Relaxed point defects in Sr2Ti3O8 (C2/m)

Each is one defect in a periodic cell, named by the atoms that it adds and removes. Nearby atoms may have rearranged, and its site needn't be the most stable one. Unless it was free, the lattice is the bulk crystal's, which may come from another functional.

Mn in place of one Ti atom (MnO40Sr10Ti14, charge +3, atomic moments summing to 3.7 μB), loosely relaxed in r2SCAN:
65
Lattice="-7.6231 -3.0688 4.8002 2.3367 -3.0688 9.6205 -5.861 9.2065 -0.0067" pbc="T T T"
O -1.32 1.091 0.459
O -5.514 3.09 1.895
O -5.509 6.159 2.143
O -2.1 3.001 2.428
Ti -6.746 4.731 2.39
O -7.99 6.209 2.432
Ti -6.696 7.62 2.422
O -2.13 0.015 2.871
Sr -4.065 3.09 3.909
Sr -9.896 6.14 3.959
O -0.414 -1.352 4.226
O -6.319 4.474 4.218
O -6.271 1.788 4.27
O -6.402 -1.756 4.365
Mn -13.328 6.127 4.749
Ti -1.754 0.017 4.812
Ti -7.615 3.109 4.813
O -3.071 -1.316 5.321
O -3.031 1.383 5.343
O -8.914 1.737 5.323
O -8.967 4.427 5.368
O -3.112 4.761 5.379
Sr -5.265 0.044 5.588
Sr -11.106 3.001 5.59
Sr -5.321 6.135 5.665
O -7.185 -3.075 6.669
O -1.322 -0.002 6.697
O -7.227 3.113 6.734
O -7.243 -0.024 6.985
O -7.26 6.164 7.125
Ti -2.657 -1.592 7.165
Ti -8.436 -1.493 7.231
Ti -8.485 1.394 7.153
Ti -2.661 1.61 7.197
Ti -2.674 4.506 7.153
Ti -8.495 4.717 7.208
O -3.87 -3.015 7.373
O -3.888 3.027 7.424
O -3.91 0.011 7.66
O -9.808 3.05 7.695
O -3.854 6.121 7.739
Sr -5.829 -3.102 8.777
Sr 0.098 -0.055 8.803
Sr -5.89 3.127 8.821
O -8.011 -1.735 9.027
O -8.072 1.7 9.048
O -2.135 -1.176 9.075
O -2.111 1.147 9.086
O -8.095 4.404 9.109
Ti -9.344 3.032 9.549
Ti -3.714 -0.008 9.647
O -4.915 1.335 10.112
O -4.866 5.047 10.073
O -4.858 -1.383 10.157
O -10.728 4.379 10.167
Sr -1.301 -3.018 10.478
Sr -7.111 -0.017 10.481
O -9.013 3.031 11.58
Ti -4.423 -4.527 11.938
O -3.163 -3.105 11.992
O -9.028 0.007 12.012
Ti -4.424 -1.616 12.084
O -5.644 -3.075 12.151
O -5.689 -0.005 12.506
O -9.928 1.732 13.999

Mn in place of one Ti atom (MnO40Sr10Ti14, charge +1, atomic moments summing to 3.8 μB), relaxed in r2SCAN:
65
Lattice="-7.6231 -3.0688 4.8002 2.3367 -3.0688 9.6205 -5.861 9.2065 -0.0067" pbc="T T T"
O -1.305 1.31 0.505
O -5.457 3.044 1.916
O -5.473 6.134 2.222
Ti -6.719 4.685 2.366
Ti -6.708 7.584 2.395
O -2.132 3.058 2.49
O -7.969 6.147 2.451
O -2.177 0.012 2.884
Sr -9.852 6.149 3.934
Sr -4.081 3.072 3.971
O -0.424 -1.327 4.235
O -6.293 4.418 4.237
O -6.277 -1.907 4.313
O -6.273 1.735 4.274
Ti -1.783 0.027 4.799
Ti -7.599 3.078 4.792
O -3.069 -1.325 5.337
O -8.95 1.749 5.329
O -8.937 4.419 5.331
O -3.078 1.363 5.366
O -3.111 4.804 5.361
Sr -5.269 -0.021 5.606
Sr -11.131 3.106 5.577
Sr -5.321 6.147 5.606
O -7.267 -3.071 6.679
O -1.351 0.034 6.735
O -7.221 3.073 6.726
O -7.253 0.007 7.028
O -7.254 6.137 7.059
Ti -2.635 -1.62 7.214
Ti -8.492 -1.438 7.204
Ti -8.505 1.445 7.166
Ti -2.615 1.632 7.247
Ti -2.696 4.539 7.161
Ti -8.5 4.702 7.184
O -3.884 -3.059 7.343
O -3.884 3.092 7.404
O -3.922 -0.005 7.686
O -9.793 3.068 7.673
O -3.933 6.141 7.723
Sr -5.848 -3.068 8.763
Sr -0.009 -0.001 8.831
Sr -5.863 3.055 8.814
O -8.039 -1.727 9.038
O -2.193 -1.345 9.068
O -2.207 1.336 9.092
O -8.075 1.714 9.064
O -8.064 4.404 9.07
Mn 2.246 -3.065 9.647
Ti -3.54 -0.032 9.613
Ti -9.333 3.062 9.58
O -4.864 1.298 10.144
O -4.827 4.83 10.111
O -4.842 -1.382 10.178
O -10.732 4.407 10.156
Sr -1.209 -3.071 10.44
Sr -7.066 -0.019 10.447
O -8.993 3.068 11.518
O -3.161 -3.128 11.947
O -9.02 0.055 11.948
Ti -4.453 -4.544 11.962
Ti -4.393 -1.644 12.043
O -5.648 -3.096 12.222
O -5.675 -0.014 12.497
O -9.805 1.917 13.924

Mn in place of one Ti atom (MnO40Sr10Ti14, charge -1, atomic moments summing to 3.9 μB), loosely relaxed in r2SCAN:
65
Lattice="-7.6231 -3.0688 4.8002 2.3367 -3.0688 9.6205 -5.861 9.2065 -0.0067" pbc="T T T"
Ti -5.859 9.195 0.008
O -1.263 1.327 0.571
O -5.471 3.034 1.915
O -5.488 6.066 2.238
Ti -6.798 4.672 2.394
Ti -6.647 7.558 2.368
Mn -0.909 1.547 2.457
O -2.314 3.28 2.479
O -7.991 6.118 2.515
O -2.114 0.04 2.864
Sr -4.127 3.07 4.013
Sr -9.944 6.151 3.969
O -0.427 -1.357 4.25
O -6.296 4.415 4.249
O -6.276 -1.749 4.266
O -6.304 1.734 4.272
Ti -1.747 0.011 4.802
Ti -7.616 3.093 4.834
O -3.076 -1.331 5.34
O -3.102 1.32 5.34
O -8.944 1.775 5.323
O -8.956 4.436 5.336
O -3.093 4.825 5.329
Sr -5.33 -0.005 5.648
Sr -11.152 3.093 5.618
Sr -5.291 6.138 5.62
O -7.062 -3.374 6.655
O -1.337 0.032 6.725
O -7.187 3.174 6.71
O -7.322 -0.02 7.062
O -7.242 6.17 7.065
Ti -2.633 -1.63 7.206
Ti -8.583 1.363 7.195
Ti -2.635 1.61 7.206
Ti -2.648 4.509 7.197
Ti -8.497 4.68 7.208
O -3.892 3.067 7.342
O -3.877 -3.034 7.362
O -3.923 0.005 7.69
O -9.795 3.192 7.685
O -3.924 6.12 7.693
Sr -5.849 -3.079 8.789
Sr -5.873 3.058 8.794
Sr 0.015 -0.006 8.857
O -8.039 -1.735 9.083
O -2.18 -1.326 9.076
O -2.198 1.347 9.073
O -8.087 1.748 9.058
O -8.033 4.429 9.081
Ti -3.517 -0.008 9.623
Ti -9.377 3.087 9.595
O -4.861 1.321 10.134
O -4.872 4.789 10.138
O -4.859 -1.348 10.152
O -10.731 4.419 10.166
Sr -1.163 -3.048 10.443
Sr -7.056 0.013 10.39
O -8.972 3.1 11.517
O -9.028 -0.012 11.818
O -3.161 -3.068 11.875
Ti -4.4 -4.522 12.022
Ti -4.414 -1.618 12.024
O -5.649 -3.071 12.194
O -5.696 0.008 12.488
O -9.78 1.714 13.809

Mn in place of one Ti atom (MnO40Sr10Ti14, charge +2, atomic moments summing to 2.8 μB), loosely relaxed in r2SCAN:
65
Lattice="-7.6231 -3.0688 4.8002 2.3367 -3.0688 9.6205 -5.861 9.2065 -0.0067" pbc="T T T"
O -1.284 1.168 0.447
O -5.467 3.077 1.908
O -5.502 6.165 2.17
Ti -6.741 4.731 2.343
O -7.99 6.221 2.399
Ti -6.682 7.642 2.434
O -2.097 3.013 2.498
O -2.127 0.05 2.87
Sr -4.085 3.075 3.943
Sr -9.887 6.136 3.95
O -0.428 -1.341 4.233
O -6.321 4.456 4.214
O -6.281 1.769 4.266
O -6.451 -1.756 4.363
Ti -1.819 0.019 4.847
Ti -7.598 3.093 4.782
Mn -13.326 6.053 4.753
O -3.085 -1.329 5.325
O -3.068 1.361 5.344
O -8.932 1.724 5.334
O -8.953 4.409 5.342
O -3.098 4.784 5.338
Sr -5.276 0.022 5.599
Sr -11.11 3.034 5.613
Sr -5.316 6.133 5.626
O -7.167 -3.128 6.661
O -1.349 0.005 6.724
O -7.221 3.066 6.732
O -7.244 -0.033 7.01
Ti -2.668 4.501 7.112
O -7.261 6.131 7.056
Ti -2.659 -1.62 7.227
Ti -8.472 1.45 7.163
Ti -8.493 4.712 7.179
O -3.887 -3.065 7.338
Ti -8.464 -1.454 7.298
Ti -2.638 1.63 7.257
O -3.89 3.068 7.386
O -3.912 -0.016 7.679
O -9.787 3.035 7.691
O -3.865 6.071 7.736
Sr -5.819 -3.081 8.792
Sr -0.032 -0.016 8.816
Sr -5.855 3.13 8.833
O -8.014 -1.736 9.063
O -2.194 -1.347 9.067
O -2.196 1.326 9.078
O -8.047 1.728 9.06
O -8.078 4.416 9.085
Ti -3.54 -0.021 9.625
Ti -9.331 3.064 9.572
O -4.869 1.322 10.127
O -4.853 5.093 10.068
O -4.83 -1.374 10.178
O -10.736 4.388 10.171
Sr -7.052 0 10.437
Sr -1.327 -3.055 10.508
O -9.007 3.062 11.564
O -9.016 0.022 11.911
Ti -4.463 -4.531 11.981
O -3.189 -3.132 12.015
Ti -4.448 -1.624 12.05
O -5.687 -3.079 12.177
O -5.691 -0.011 12.494
O -9.849 1.75 13.953

Mn in place of one Ti atom (MnO40Sr10Ti14, charge -3, atomic moments summing to 3.8 μB), loosely relaxed in r2SCAN:
65
Lattice="-7.6231 -3.0688 4.8002 2.3367 -3.0688 9.6205 -5.861 9.2065 -0.0067" pbc="T T T"
O -1.326 1.287 0.456
O -5.462 3.032 1.912
O -5.489 6.055 2.243
Ti -6.753 4.688 2.376
Ti -6.734 7.603 2.386
O -2.238 3.29 2.494
O -8.004 6.067 2.512
O -2.206 -0.238 2.915
Sr -4.094 3.074 3.99
Sr -9.953 6.172 3.951
O -6.283 -1.749 4.289
O -0.396 -1.393 4.28
O -6.299 1.748 4.275
O -6.28 4.409 4.254
Ti -1.697 0 4.805
Ti -7.64 3.108 4.786
O -3.082 1.314 5.316
O -8.956 1.797 5.306
O -8.966 4.459 5.32
O -3.102 4.827 5.311
O -3.102 -1.357 5.379
Sr -5.283 0.013 5.612
Sr -11.161 3.105 5.623
Sr -5.282 6.112 5.643
O -7.129 -3.364 6.668
O -1.345 -0.039 6.741
O -7.22 3.185 6.709
O -7.157 0.222 7.095
O -7.249 6.155 7.071
Ti -2.639 -1.605 7.203
Mn -8.527 -1.406 7.215
Ti -8.504 1.439 7.196
Ti -2.642 1.649 7.194
Ti -2.624 4.523 7.209
Ti -8.513 4.697 7.212
O -3.925 3.052 7.319
O -3.89 -3.044 7.381
O -3.921 -0.019 7.694
O -9.805 3.209 7.689
O -3.937 6.107 7.689
Sr -5.877 -3.095 8.782
Sr -0.001 0.013 8.843
Sr -5.869 3.037 8.766
O -2.167 -1.329 9.099
O -2.197 1.352 9.076
O -8.085 1.783 9.091
O -8.04 4.44 9.082
O -8.023 -1.794 9.156
Ti 2.292 -3.069 9.629
Ti -3.511 -0.023 9.614
Ti -9.399 3.098 9.611
O -4.856 -1.358 10.142
O -4.859 1.316 10.125
O -4.887 4.754 10.12
O -10.756 4.428 10.17
Sr -7.044 0.012 10.381
Sr -1.162 -3.064 10.452
O -8.961 3.093 11.511
O -8.982 -0.034 11.811
O -3.132 -3.063 11.893
Ti -4.422 -4.529 12.038
Ti -4.396 -1.645 12.025
O -5.678 -3.052 12.201
O -5.706 0.006 12.492
O -9.766 1.71 13.818

Mn in place of one Ti atom (MnO40Sr10Ti14, charge -2, atomic moments summing to 4.7 μB), loosely relaxed in r2SCAN:
65
Lattice="-7.6231 -3.0688 4.8002 2.3367 -3.0688 9.6205 -5.861 9.2065 -0.0067" pbc="T T T"
O -1.329 1.279 0.447
O -5.457 3.005 1.91
O -5.491 6.054 2.244
Ti -6.755 4.693 2.376
Ti -6.734 7.598 2.387
O -2.232 3.283 2.492
O -8.005 6.059 2.511
O -2.227 -0.256 2.92
Sr -4.087 3.076 3.985
Sr -9.946 6.177 3.96
O -6.286 4.404 4.245
O -6.298 -1.75 4.279
O -0.4 -1.388 4.279
O -6.292 1.745 4.265
Ti -1.703 0.004 4.776
Ti -7.635 3.108 4.803
O -3.091 1.316 5.327
O -8.949 1.796 5.312
O -8.96 4.456 5.322
O -3.092 4.825 5.321
O -3.096 -1.353 5.387
Sr -5.292 0.01 5.612
Sr -11.155 3.106 5.627
Sr -5.289 6.108 5.63
O -7.138 -3.353 6.667
O -7.212 3.195 6.709
O -1.355 0.006 6.751
O -7.153 0.227 7.104
O -7.243 6.169 7.069
Ti -2.63 -1.617 7.196
Mn -8.506 -1.398 7.2
Ti -8.507 1.435 7.199
Ti -2.624 1.602 7.191
Ti -2.633 4.508 7.212
Ti -8.509 4.698 7.217
O -3.885 3.063 7.333
O -3.885 -3.035 7.386
O -3.92 0.009 7.689
O -9.809 3.221 7.697
O -3.914 6.094 7.673
Sr -5.879 -3.087 8.779
Sr -5.871 3.027 8.769
Sr 0.004 0.015 8.853
O -8.036 -1.789 9.147
O -2.176 -1.323 9.097
O -2.195 1.353 9.073
O -8.089 1.785 9.097
O -8.037 4.44 9.082
Ti 2.283 -3.075 9.637
Ti -3.51 -0.024 9.611
Ti -9.396 3.098 9.608
O -4.859 -1.358 10.147
O -4.848 1.313 10.129
O -4.888 4.752 10.12
O -10.748 4.428 10.179
Sr -1.169 -3.058 10.449
Sr -7.046 0.01 10.37
O -8.979 3.104 11.525
O -9.013 -0.023 11.81
O -3.164 -3.079 11.887
Ti -4.415 -4.514 12.039
Ti -4.414 -1.608 12.031
O -5.658 -3.072 12.201
O -5.702 -0.032 12.483
O -9.77 1.707 13.805

Mn in place of one Ti atom (MnO80Sr20Ti29, atomic moments summing to 2.9 μB), relaxed in r2SCAN:
130
Lattice="9.9599 6.1377 4.8202 -7.6231 9.2065 4.8002 -1.7621 -12.2754 4.8069" pbc="T T T"
Mn 0.001 -0.001 0
O 0.398 -0.002 1.875
O 0.372 -3.078 2.246
O 0.373 3.08 2.247
Ti -0.882 -4.512 2.391
Ti -0.865 -1.62 2.374
Ti -0.865 1.619 2.374
O -2.129 3.052 2.5
O -2.161 0.001 2.871
O 3.69 3.066 2.883
Sr 1.77 -0.001 3.977
Sr -4.082 3.061 3.986
Sr 1.761 6.134 4.005
O -0.423 -1.334 4.239
O -0.423 1.332 4.239
O -0.436 -7.462 4.273
O -0.445 -4.787 4.257
O 5.426 1.73 4.27
O 5.422 4.402 4.274
O -0.442 4.791 4.256
O -6.337 7.903 4.286
Ti -1.769 -6.126 4.805
Ti 4.099 -3.069 4.813
Ti -1.755 -0.001 4.793
Ti 4.093 3.063 4.811
Ti -1.764 6.132 4.805
O -3.097 -7.463 5.341
O -3.082 -1.338 5.344
O -3.082 1.334 5.342
O -3.095 4.799 5.349
O 8.674 4.833 5.331
O -3.091 7.472 5.346
O -3.1 -4.794 5.351
O 2.767 -4.401 5.358
O 2.774 -1.726 5.352
O 2.765 1.726 5.355
O 2.763 4.4 5.355
O 2.771 7.874 5.354
Sr 0.57 -9.214 5.6
Sr 0.57 -3.061 5.611
Sr -5.296 -0.004 5.623
Sr 6.433 -0.009 5.619
Sr 0.57 3.062 5.61
Sr -5.292 6.148 5.592
Sr 6.441 6.136 5.614
O -1.362 -6.133 6.73
O 4.507 -3.069 6.74
O -1.349 0.001 6.724
O -7.217 3.065 6.727
O 4.496 3.066 6.739
O -1.356 6.134 6.731
O 4.508 9.208 6.738
O 4.461 -6.137 7.082
O -1.394 -3.071 7.064
O -7.253 -0.016 7.109
O 4.468 0.005 7.072
O -1.394 3.071 7.058
O 4.467 6.131 7.062
O -1.389 9.206 7.062
Ti -2.645 -7.764 7.198
Ti 3.212 -7.583 7.219
Ti 3.212 -4.692 7.22
Ti -2.648 -4.51 7.212
Ti -2.639 -1.624 7.209
Ti 3.223 -1.442 7.216
Ti 3.213 1.444 7.221
Ti -2.637 1.625 7.205
Ti -2.648 4.509 7.21
Ti 3.214 4.692 7.217
Ti 3.223 7.577 7.214
Ti -2.638 7.76 7.206
Ti -2.638 10.651 7.207
Ti 3.221 10.831 7.228
O 7.828 3.083 7.317
O -3.886 9.205 7.344
O 1.964 -6.138 7.363
O -3.892 -3.063 7.363
O 1.969 -0.003 7.368
O -3.893 3.063 7.354
O 1.969 6.139 7.362
O -3.933 -6.139 7.688
O 1.931 -3.066 7.695
O -3.921 0.002 7.687
O 7.791 0.002 7.699
O 1.923 3.067 7.701
O -3.932 6.137 7.686
O 1.937 9.2 7.696
Sr -5.865 -3.07 8.812
Sr 5.867 -3.08 8.833
Sr 0.005 0.005 8.816
Sr -5.859 3.077 8.807
Sr 5.872 3.072 8.803
Sr 0.004 6.128 8.815
Sr 0.006 12.282 8.826
O -2.196 -4.806 9.073
O 3.666 -4.404 9.08
O -8.1 -1.765 9.095
O 3.671 -1.732 9.077
O -2.188 -1.332 9.071
O -2.19 1.342 9.071
O 3.657 1.734 9.083
O 3.658 4.407 9.082
O -2.199 4.794 9.073
O -2.192 7.469 9.067
O 3.675 7.861 9.075
O 3.672 10.53 9.084
Ti 2.339 -3.064 9.621
Ti -3.518 0.004 9.614
Ti 2.331 3.07 9.632
Ti 2.343 9.193 9.622
O 6.913 -4.835 10.139
O 1.018 -1.724 10.169
O -4.847 -1.334 10.152
O -4.851 1.338 10.156
O 0.998 1.735 10.186
O 0.997 4.401 10.186
O 1.02 7.854 10.17
O 1.01 10.529 10.152
Sr -1.186 -3.066 10.421
Sr 4.656 0.007 10.441
Sr -1.195 3.069 10.45
O -3.115 0.001 11.542
O 2.735 3.072 11.555
O 2.704 0.016 11.926
Ti 1.456 7.577 12.035
Ti 1.435 1.448 12.051
Ti 1.442 4.686 12.051
O 0.202 -0.013 12.179
O 0.203 6.146 12.18
O 0.177 3.067 12.551
